Relaxed surfaces of TaAuAg2Te4 (P-42m)

Miller indices refer to the conventional cell with roughly a = 6.4 Å, c = 6.1 Å. A slab's termination, or an adsorbate's site, needn't be the most stable one. Unless it was free, the lattice is the bulk crystal's, which may come from another functional.

A (100) slab (8 Ag, 4 Au, 4 Ta and 16 Te atoms), relaxed in r2SCAN+rVV10:
32
Lattice="8.8603 0 0 0.3277 8.8542 0 0 0 27.66" pbc="T T F"
Ag 0 0 7.743
Te 6.633 4.391 8.95
Te 2.555 4.464 8.95
Te 2.261 0 9.123
Te 6.599 0 9.123
Ag 2.261 2.323 10.621
Au 6.729 2.272 10.63
Ta 4.594 4.427 10.642
Ag 6.927 6.531 10.621
Au 2.459 6.582 10.63
Ta 0 0 10.685
Te 4.509 2.207 12.214
Te 8.908 2.206 12.221
Te 0.28 6.649 12.221
Te 4.679 6.648 12.214
Ag 0 0 13.845
Ag 4.594 4.427 13.815
Te 2.222 0.003 15.446
Te 6.8 4.394 15.439
Te 2.388 4.461 15.439
Te 6.966 8.852 15.446
Ta 0 0 17.018
Au 6.786 2.213 17.03
Ag 2.189 2.254 17.039
Ta 4.594 4.427 16.975
Au 2.402 6.641 17.03
Ag 6.999 6.601 17.039
Te 4.511 2.168 18.536
Te 4.677 6.686 18.536
Te 8.899 2.039 18.71
Te 0.289 6.815 18.71
Ag 4.594 4.427 19.917

A (100) slab (4 Ag, 2 Au, 2 Ta and 8 Te atoms), relaxed in r2SCAN+rVV10 with the first 8 atoms held:
16
Lattice="6.1482 0 0 0 6.38 0 0 0 26.0447" pbc="T T F"
Ta 0 0 10.64
Au 3.074 0 10.64
Ag 0 3.19 10.64
Te 4.608 1.575 12.215
Te 1.54 4.805 12.215
Ag 0 0 13.83
Te 1.54 1.575 15.445
Te 4.608 4.805 15.445
Ag 0 0 7.673
Te 1.583 1.62 9.04
Te 4.565 4.76 9.04
Ta 0 0 17.01
Au 3.074 0 17.088
Ag 0 3.19 17.088
Te 4.724 1.449 18.682
Te 1.424 4.931 18.682

A (001) slab (12 Ag, 6 Au, 6 Ta and 24 Te atoms), relaxed in r2SCAN+rVV10:
48
Lattice="9.0227 0 0 0 9.0227 0 0 0 33.3447" pbc="T T F"
Au 0 0 7.822
Te 4.511 2.465 8.846
Te 4.511 6.558 8.846
Te 0 2.313 9.026
Te 0 6.71 9.026
Ag 2.339 2.234 10.492
Ag 6.684 2.234 10.492
Ta 4.511 4.511 10.512
Ag 2.339 6.788 10.492
Ag 6.684 6.788 10.492
Ta 0 0 10.579
Te 2.233 0 12.072
Te 6.79 0 12.072
Te 2.265 4.511 12.05
Te 6.758 4.511 12.05
Au 0 0 13.605
Au 4.511 4.511 13.569
Te 0 2.225 15.143
Te 4.511 2.29 15.118
Te 4.511 6.733 15.118
Te 0 6.798 15.143
Ta 0 0 16.685
Ag 2.266 2.245 16.672
Ag 6.757 2.245 16.672
Ta 4.511 4.511 16.659
Ag 2.266 6.777 16.672
Ag 6.757 6.777 16.672
Te 2.222 0 18.227
Te 6.801 0 18.227
Te 2.286 4.511 18.202
Te 6.736 4.511 18.202
Au 4.511 4.511 19.74
Au 0 0 19.776
Te 0 2.247 21.294
Te 4.511 2.278 21.273
Te 4.511 6.744 21.273
Te 0 6.776 21.294
Ta 0 0 22.833
Ta 4.511 4.511 22.765
Ag 2.277 2.172 22.852
Ag 6.746 2.172 22.852
Ag 2.277 6.85 22.852
Ag 6.746 6.85 22.852
Te 2.199 4.511 24.319
Te 6.824 4.511 24.319
Te 2.047 0 24.498
Te 6.976 0 24.498
Au 4.511 4.511 25.522

A (110) slab (6 Ag, 3 Au, 3 Ta and 12 Te atoms), relaxed in r2SCAN+rVV10:
24
Lattice="6.1482 0 0 0 9.0227 0 0 0 28.434" pbc="T T F"
Te 1.43 4.382 7.484
Ag 0.297 6.759 7.903
Te 4.714 2.316 9.525
Au 3.054 4.456 9.663
Ta 6.127 4.532 9.742
Te 4.529 6.789 9.77
Ag 6.052 2.284 11.913
Te 1.556 4.495 11.941
Te 1.498 0.041 11.998
Ag 0.016 6.761 11.981
Au 3.047 0.03 14.217
Ta 6.11 0.035 14.217
Te 4.575 2.261 14.217
Te 4.584 6.822 14.217
Te 1.498 0.041 16.436
Ag 6.052 2.284 16.521
Te 1.556 4.495 16.493
Ag 0.016 6.761 16.453
Ta 6.127 4.532 18.692
Te 4.529 6.789 18.664
Au 3.054 4.456 18.771
Te 4.714 2.316 18.909
Ag 0.297 6.759 20.531
Te 1.43 4.382 20.95

A (102) slab (8 Ag, 4 Au, 4 Ta and 16 Te atoms), relaxed in r2SCAN+rVV10 with the first 16 atoms held:
32
Lattice="6.38 0 0 0 14.164 0 0 0 28.0487" pbc="T T F"
Ag 0 13.959 11.604
Te 1.575 1.919 12.29
Te 4.805 8.998 12.285
Au 0 4.003 12.989
Ta 0 11.085 12.989
Ag 3.19 11.085 12.989
Te 1.575 6.088 13.687
Te 4.805 13.172 13.693
Ag 0 8.211 14.373
Te 4.805 3.25 15.054
Te 1.575 10.335 15.06
Ta 0 5.338 15.758
Ag 3.19 5.338 15.758
Au 0 12.42 15.758
Te 1.575 0.34 16.456
Te 4.805 7.425 16.462
Au 0.121 1.462 7.832
Te 1.472 3.666 8.22
Te 4.719 0.512 9.514
Ag 3.173 2.727 10.176
Ta 6.349 2.686 10.27
Au 0.027 9.951 10.46
Te 4.887 4.783 10.842
Te 1.672 11.926 10.871
Ag 0.012 2.511 17.2
Te 4.742 11.603 17.769
Te 1.447 4.781 17.866
Ta 6.355 13.747 18.494
Ag 3.181 13.767 18.58
Te 4.926 1.59 19.355
Ag 0.346 11.037 19.483
Te 1.455 13.163 20.647
